Relaxed structures from a DFT study of a Si dangling bond (backed by two C and one N) near the interface of nitrided SiO2 on 4H-SiC(11-20)

They can include metastable forms and reference structures, such as a clean host or a free molecule. Learned potentials proposed many of the starting structures, and made any amorphous part.

A reaction's end (C68H7N13O60Si107), relaxed in HSE06:
255
Lattice="10.6618 0 0 0 10.0772 0 0.2082 1.0451 27.3764" pbc="T T T"
Si 2.63 0.181 0.622
C 2.72 2.144 0.602
Si 8.009 0.416 0.746
Si 0.947 2.896 0.666
Si 9.948 5.401 0.698
Si 6.197 7.829 0.732
C 6.298 9.703 0.723
Si 6.263 2.868 0.814
Si 4.592 5.302 0.817
Si 0.933 7.857 0.789
N 7.846 2.163 0.933
N 6.211 4.618 0.928
N 0.871 4.657 0.874
N 4.628 7.051 0.936
N 10.011 7.148 0.921
N 1.002 9.618 0.875
C 8.932 4.681 2.139
C 3.615 9.671 2.146
Si 0.072 0.252 2.189
Si 5.372 0.276 2.219
C 0.035 2.14 2.152
Si 3.578 2.757 2.23
Si 8.907 2.789 2.194
C 3.578 4.654 2.247
Si 1.815 5.287 2.221
Si 7.164 5.298 2.22
C 1.875 7.167 2.233
C 7.206 7.184 2.17
Si 3.646 7.766 2.228
Si 8.98 7.811 2.197
C 8.96 9.713 2.171
C 5.341 2.158 2.269
Si 2.714 0.231 3.724
Si 8.065 0.261 3.745
C 2.686 2.129 3.746
Si 0.912 2.765 3.736
Si 9.819 5.296 3.736
Si 6.297 7.811 3.745
C 6.283 9.703 3.742
C 8.058 2.163 3.762
Si 6.267 2.78 3.779
C 0.93 4.658 3.761
C 6.281 4.674 3.775
Si 4.492 5.288 3.78
C 4.516 7.188 3.783
C 9.83 7.197 3.762
Si 0.955 7.807 3.765
C 0.935 9.699 3.754
Si 0.055 0.253 5.292
Si 5.389 0.252 5.281
C 0.043 2.146 5.283
C 5.373 2.147 5.298
Si 3.593 2.763 5.287
Si 8.933 2.775 5.294
C 3.599 4.653 5.302
C 8.935 4.664 5.279
Si 1.823 5.286 5.293
Si 7.162 5.297 5.3
C 1.84 7.183 5.295
C 7.174 7.19 5.285
Si 3.617 7.81 5.301
Si 8.947 7.814 5.293
C 3.61 9.698 5.274
C 8.941 9.701 5.284
C 2.708 2.145 6.826
C 8.039 2.15 6.824
Si 0.934 2.77 6.82
Si 6.263 2.774 6.826
C 0.936 4.658 6.826
C 6.269 4.663 6.831
Si 4.492 5.29 6.831
Si 9.827 5.294 6.817
C 4.501 7.186 6.835
C 9.834 7.187 6.823
Si 0.947 7.81 6.824
Si 6.276 7.812 6.818
C 0.942 9.698 6.831
C 6.272 9.7 6.818
Si 2.716 10.33 6.82
Si 8.049 10.333 6.819
C 7.168 7.188 8.347
C 5.37 2.149 8.352
C 10.705 2.145 8.354
Si 3.596 2.771 8.365
Si 8.93 2.771 8.355
C 3.6 4.66 8.362
C 8.934 4.66 8.351
Si 1.826 5.291 8.356
Si 7.16 5.295 8.358
C 1.837 7.185 8.352
Si 3.611 7.811 8.366
Si 8.943 7.811 8.352
C 3.604 9.701 8.361
C 8.939 9.699 8.355
Si 5.38 10.333 8.35
Si 10.714 10.33 8.371
C 2.702 2.146 9.907
C 8.033 2.148 9.882
Si 0.926 2.766 9.894
Si 6.257 2.775 9.88
C 0.933 4.655 9.887
C 6.267 4.664 9.891
Si 4.494 5.294 9.891
Si 9.82 5.289 9.886
C 4.506 7.19 9.902
C 9.837 7.183 9.879
Si 0.951 7.808 9.883
Si 6.281 7.814 9.88
C 0.942 9.697 9.92
C 6.272 9.701 9.879
Si 2.716 10.328 9.906
Si 8.049 10.332 9.889
C 10.694 2.141 11.424
C 5.365 2.158 11.406
Si 3.58 2.775 11.447
Si 8.911 2.759 11.419
C 3.612 4.668 11.422
C 8.918 4.655 11.425
Si 1.829 5.281 11.413
Si 7.146 5.299 11.424
C 1.845 7.189 11.402
C 7.173 7.195 11.405
Si 3.626 7.811 11.444
Si 8.96 7.813 11.41
C 8.936 9.702 11.426
Si 5.39 10.335 11.41
C 3.605 9.707 11.452
Si 10.712 10.321 11.471
Si 9.844 5.303 12.928
C 9.885 7.187 12.935
C 8.003 2.138 12.96
C 2.653 2.152 13.029
Si 0.876 2.733 12.992
Si 6.236 2.779 12.95
C 0.925 4.636 12.95
C 6.259 4.671 13
Si 4.475 5.301 12.98
C 4.549 7.182 13.008
Si 0.989 7.806 12.955
Si 6.314 7.808 12.962
C 6.29 9.705 12.95
Si 2.699 10.344 13.001
Si 8.068 10.31 12.987
C 0.94 9.695 13.078
N 5.215 2.149 14.234
N 2.005 7.114 14.209
N 10.541 2.027 14.301
N 3.482 4.634 14.285
N 7.32 7.147 14.255
N 9.002 9.592 14.331
Si 8.956 2.794 14.429
Si 3.635 2.885 14.45
Si 1.876 5.382 14.377
Si 7.247 5.391 14.437
Si 8.931 7.829 14.412
Si 5.341 10.464 14.37
C 9.001 4.689 14.507
Si 3.576 7.821 14.474
C 3.644 9.689 14.476
Si 10.58 10.355 14.571
H 3.135 10.045 15.381
H 8.218 2.288 15.574
O 6.31 10.132 15.61
O 0.915 5.166 15.693
O 9.637 7.119 15.72
O 6.517 4.91 15.796
Si 9.982 5.514 15.887
O 4.115 7.274 15.906
O 3.133 2.545 15.981
O 0.436 9.976 16.095
H 9.632 2.463 17.148
O 4.189 4.681 17.063
Si 5.769 5.017 17.201
Si 6.296 9.952 17.188
H 8.064 2.127 17.314
Si 3.322 3.366 17.381
O 9.573 5.073 17.394
Si 4.596 7.514 17.427
N 8.983 1.84 17.601
O 5.027 9.056 17.589
O 7.644 9.249 17.649
O 5.85 6.533 17.732
Si 0.549 9.979 17.733
O 6.229 1.321 17.853
O 1.912 3.698 18.064
O 6.391 3.929 18.217
O 1.895 9.199 18.203
O 0.79 1.395 18.274
O 4.142 2.56 18.53
O 3.458 7.221 18.533
H 9.048 2.04 18.587
O 10.034 9.238 18.574
Si 5.739 2.546 18.749
Si 9.903 5.027 18.976
Si 8.484 9.307 19.016
Si 1.083 2.741 19.071
O 0.452 6.043 19.331
Si 2.726 8.414 19.344
O 10.38 3.541 19.424
O 7.929 8.028 19.836
O 8.639 5.484 19.889
O 8.194 10.589 19.98
O 3.879 9.302 20.056
O 6.237 2.333 20.253
O 1.921 2.401 20.389
O 1.804 7.851 20.554
Si 0.667 6.744 20.778
Si 8.447 6.845 20.779
Si 7.134 1.2 20.992
O 9.912 7.354 21.272
Si 4.51 9.749 21.469
O 6.09 10.125 21.455
Si 2.401 1.905 21.823
O 3.73 1.018 21.86
O 1.022 5.646 21.918
O 7.462 6.592 22.026
O 7.987 1.961 22.142
O 1.182 1.07 22.504
O 4.277 8.558 22.534
O 2.766 3.182 22.738
O 9.641 4.102 22.668
O 6.966 4.217 22.968
Si 8.281 3.27 23.06
Si 10.814 5.125 23.184
Si 6.828 5.798 23.301
O 5.298 6.316 23.566
Si 4.921 7.888 23.849
O 10.173 6.349 23.992
O 6.369 8.542 24.074
Si 1.022 10.881 24.092
Si 2.322 3.405 24.267
O 1.165 4.509 24.268
O 1.9 9.613 24.528
O 10.133 10.75 24.451
O 8.547 2.783 24.585
O 7.684 5.989 24.672
O 1.659 2.066 24.88
O 7.558 10.518 25.028
Si 9.09 6.66 25.127
O 3.986 8.241 25.136
O 8.87 8.257 25.051
Si 8.881 1.337 25.209
O 3.587 3.791 25.16
Si 7.418 8.933 25.209
Si 2.835 9.194 25.777
O 9.532 6.143 26.596
O 6.902 8.414 26.642
O 3.381 10.501 26.634
Si 4.043 4.019 26.678
O 9.153 1.332 26.794
H 0.421 3.63 26.804
O 1.872 8.393 26.802
O 5.591 3.492 26.867
O 4.113 5.643 26.89
H 5.969 11.094 27.208

A reaction's end (C68H7N13O60Si107), relaxed in HSE06:
255
Lattice="10.6618 0 0 0 10.0772 0 0.2082 1.0451 27.3764" pbc="T T T"
Si 2.632 0.176 0.619
C 2.723 2.137 0.585
Si 8.011 0.408 0.746
Si 0.95 2.889 0.658
Si 9.951 5.394 0.697
Si 6.198 7.821 0.732
C 6.301 9.695 0.722
Si 6.263 2.858 0.804
Si 4.591 5.29 0.802
Si 0.936 7.851 0.789
N 7.847 2.155 0.931
N 0.874 4.649 0.87
N 6.212 4.608 0.92
N 4.63 7.04 0.93
N 10.014 7.141 0.92
N 1.005 9.612 0.873
C 0.039 2.133 2.147
C 8.935 4.673 2.136
C 3.619 9.663 2.142
Si 0.075 0.245 2.188
Si 5.375 0.268 2.217
Si 3.581 2.749 2.218
Si 8.91 2.782 2.191
C 3.582 4.646 2.237
Si 1.819 5.278 2.217
Si 7.166 5.289 2.214
C 1.879 7.159 2.231
C 7.209 7.176 2.167
Si 3.649 7.757 2.224
Si 8.983 7.803 2.196
C 8.963 9.706 2.17
C 5.344 2.15 2.263
Si 2.72 0.223 3.721
Si 8.07 0.254 3.744
C 2.692 2.122 3.739
Si 0.918 2.757 3.732
Si 9.824 5.288 3.734
Si 6.302 7.803 3.743
C 6.289 9.695 3.74
C 8.064 2.156 3.761
Si 6.272 2.772 3.774
C 0.936 4.65 3.758
C 6.286 4.665 3.771
Si 4.497 5.279 3.773
C 4.522 7.18 3.778
C 9.835 7.189 3.76
Si 0.96 7.799 3.763
C 0.94 9.691 3.751
Si 0.062 0.245 5.29
Si 5.396 0.244 5.28
C 0.051 2.138 5.281
C 5.382 2.139 5.296
Si 3.601 2.755 5.281
Si 8.941 2.766 5.295
C 3.607 4.645 5.297
C 8.942 4.656 5.279
Si 1.83 5.278 5.29
Si 7.168 5.288 5.298
C 1.847 7.175 5.292
C 7.18 7.182 5.283
Si 3.624 7.801 5.298
Si 8.954 7.805 5.292
C 3.617 9.69 5.271
C 8.948 9.694 5.283
C 2.718 2.137 6.823
C 8.05 2.142 6.828
Si 0.943 2.761 6.817
Si 6.273 2.765 6.826
C 0.945 4.65 6.824
C 6.278 4.654 6.83
Si 4.501 5.281 6.828
Si 9.835 5.285 6.818
C 4.51 7.177 6.832
C 9.842 7.179 6.823
Si 0.956 7.801 6.822
Si 6.285 7.804 6.816
C 0.951 9.69 6.829
C 6.282 9.692 6.816
Si 2.726 10.321 6.817
Si 8.058 10.325 6.821
C 1.847 7.177 8.35
C 7.178 7.179 8.346
Si 5.392 10.325 8.35
C 5.384 2.141 8.354
C 10.717 2.137 8.352
Si 3.609 2.763 8.362
Si 8.942 2.762 8.362
C 3.611 4.652 8.36
C 8.944 4.651 8.354
Si 1.836 5.282 8.355
Si 7.17 5.286 8.36
Si 3.621 7.803 8.364
Si 8.953 7.802 8.353
C 3.616 9.692 8.357
C 8.95 9.691 8.356
Si 0.063 10.321 8.369
C 2.718 2.138 9.905
C 8.048 2.14 9.896
Si 0.939 2.757 9.89
Si 6.273 2.767 9.885
C 0.945 4.646 9.887
C 6.279 4.655 9.895
Si 4.506 5.285 9.89
Si 9.831 5.279 9.892
C 4.519 7.181 9.9
C 9.848 7.174 9.881
Si 0.963 7.798 9.882
Si 6.294 7.805 9.88
C 0.955 9.687 9.916
C 6.286 9.693 9.878
Si 2.73 10.32 9.902
Si 8.062 10.324 9.893
C 10.711 2.131 11.418
C 5.389 2.152 11.414
Si 8.928 2.75 11.442
Si 3.601 2.767 11.445
C 8.931 4.645 11.434
C 3.626 4.66 11.424
Si 1.84 5.271 11.415
Si 7.158 5.289 11.432
C 1.859 7.178 11.399
C 7.186 7.186 11.407
Si 3.64 7.801 11.441
Si 8.972 7.803 11.413
C 3.621 9.698 11.445
C 8.949 9.694 11.431
Si 5.408 10.328 11.408
Si 10.725 10.313 11.466
Si 9.851 5.29 12.942
C 9.897 7.176 12.939
C 6.307 9.698 12.949
C 2.674 2.144 13.02
C 8.037 2.135 13.011
Si 0.899 2.722 12.98
Si 6.264 2.77 12.967
C 0.935 4.626 12.953
C 6.273 4.663 13.012
Si 4.487 5.29 12.983
C 4.563 7.174 13.009
Si 1.003 7.791 12.95
Si 6.33 7.801 12.964
Si 2.712 10.338 12.986
Si 8.086 10.308 12.995
C 0.958 9.679 13.066
N 5.231 2.137 14.24
N 2.017 7.103 14.207
N 10.582 2.007 14.276
N 3.494 4.622 14.288
N 7.336 7.143 14.258
N 9.021 9.586 14.339
Si 3.65 2.871 14.449
Si 1.886 5.37 14.382
Si 8.949 7.819 14.417
Si 5.345 10.452 14.36
Si 9.018 2.786 14.503
C 9.008 4.681 14.53
Si 7.253 5.389 14.454
Si 3.583 7.82 14.465
C 3.648 9.685 14.462
Si 10.612 10.343 14.552
H 3.14 10.045 15.365
O 6.289 10.077 15.608
O 0.928 5.161 15.7
O 9.653 7.114 15.726
O 6.488 4.955 15.818
Si 9.995 5.505 15.906
O 4.122 7.31 15.911
N 8.427 2.264 15.997
O 3.158 2.516 15.978
H 8.299 1.272 16.117
O 0.43 9.96 16.094
H 7.647 2.763 16.391
O 4.135 4.685 17.071
Si 5.708 5.053 17.212
Si 6.28 9.986 17.192
Si 3.313 3.335 17.385
O 9.587 5.087 17.417
Si 4.55 7.562 17.442
O 5.034 9.087 17.638
O 7.68 9.363 17.631
Si 0.503 10.016 17.732
O 6.244 1.383 17.788
O 5.772 6.556 17.778
O 1.881 3.6 18.039
O 0.4 1.473 18.195
H 8.561 2.552 18.178
O 6.347 3.981 18.23
O 1.906 9.433 18.291
O 4.151 2.557 18.538
O 3.35 7.321 18.491
O 10.014 9.2 18.543
Si 5.754 2.567 18.739
H 8.475 2.625 18.907
Si 0.983 2.703 19.04
Si 9.915 5.075 18.997
Si 8.475 9.289 19.028
O 0.424 6.152 19.317
Si 2.703 8.518 19.366
O 10.44 3.645 19.529
O 7.87 8 19.785
O 8.638 5.5 19.911
O 8.211 10.554 20.006
O 3.917 9.311 20.078
O 6.25 2.316 20.237
O 1.865 2.195 20.289
O 1.758 7.96 20.558
Si 0.632 6.835 20.771
Si 8.417 6.863 20.776
Si 7.155 1.203 20.996
O 9.865 7.43 21.262
Si 4.525 9.765 21.499
O 6.103 10.15 21.496
Si 2.353 1.855 21.772
O 3.715 1.018 21.882
O 0.998 5.728 21.899
O 7.439 6.615 22.029
O 8.014 1.984 22.127
O 1.154 1.02 22.484
O 4.284 8.562 22.546
O 2.679 3.178 22.649
O 9.661 4.123 22.675
O 6.983 4.228 22.963
Si 8.303 3.286 23.055
Si 10.827 5.164 23.172
Si 6.828 5.805 23.305
O 5.295 6.312 23.579
Si 4.923 7.885 23.86
O 10.177 6.372 23.996
O 6.372 8.538 24.079
Si 1.011 10.873 24.078
Si 2.321 3.41 24.207
O 1.207 4.558 24.235
O 1.9 9.618 24.531
O 10.127 10.739 24.453
O 8.558 2.785 24.578
O 7.689 5.997 24.672
O 1.641 2.084 24.829
O 7.551 10.523 25.028
O 3.594 3.762 25.117
Si 9.092 6.67 25.131
O 3.985 8.238 25.142
O 8.873 8.266 25.06
Si 8.88 1.338 25.206
Si 7.418 8.937 25.213
Si 2.834 9.193 25.777
Si 4.043 4.003 26.645
O 9.534 6.14 26.595
O 6.902 8.41 26.641
O 3.382 10.502 26.629
O 9.153 1.33 26.791
H 0.42 3.626 26.797
O 1.873 8.389 26.801
O 5.592 3.482 26.853
O 4.116 5.627 26.871
H 5.971 11.086 27.208
